Relaxed point defects in YScIr2 (Fm-3m)

Each is one defect in a periodic cell, named by the atoms that it adds and removes. Nearby atoms may have rearranged, and its site needn't be the most stable one. Unless it was free, the lattice is the bulk crystal's, which may come from another functional.

One Y vacancy (Ir24Sc12Y11), relaxed in r2SCAN:
47
Lattice="0 6.6384 -6.6384 0 -6.6384 -6.6384 -9.9576 0 9.9576" pbc="T T T"
Sc 0 0.009 -10.03
Ir -1.669 -1.687 -8.327
Ir -1.661 1.653 -8.312
Sc -0.026 3.49 -6.662
Sc -0.003 -3.39 -6.628
Sc -3.311 0.002 -6.635
Y -0.018 0.004 -6.634
Ir -1.565 -5.046 -5.049
Ir -4.984 -1.666 -4.984
Ir -1.663 -1.673 -4.987
Ir -4.934 1.655 -4.986
Ir -1.666 1.666 -4.972
Ir -1.593 5.029 -4.962
Sc -3.336 -3.349 -3.356
Y -0.054 -3.268 -3.268
Y -3.269 -0.057 -3.27
Sc -6.712 0.002 -3.309
Sc -3.316 3.303 -3.343
Sc -0.025 -0.025 -3.152
Ir -4.971 -4.974 -1.658
Ir -4.989 -1.668 -1.671
Ir -8.386 -1.562 -1.736
Ir -8.39 1.617 -1.701
Ir -4.969 1.638 -1.678
Ir -4.992 4.974 -1.669
Ir -1.594 1.671 -1.61
Ir -0.333 -0.339 -0.337
Y -3.254 -3.259 -0.055
Y -6.648 -6.625 0.003
Y -9.936 -3.326 -0.008
Sc -6.638 -3.317 -0.005
Y -6.635 -0.003 -0.023
Sc -3.149 -0.02 -0.023
Sc -6.672 3.302 -0.022
Y -3.318 3.306 -0.013
Ir -4.981 -1.667 1.639
Ir -4.979 1.646 1.644
Ir -8.32 1.659 1.645
Ir -8.372 -5.053 1.746
Ir -8.304 -1.658 1.657
Ir -8.264 5.045 1.722
Y -6.654 -3.344 3.311
Sc -6.649 -0.012 3.309
Y -3.313 -0.01 3.302
Y -6.665 3.314 3.323
Ir -8.319 -1.667 4.985
Ir -8.32 1.648 4.973
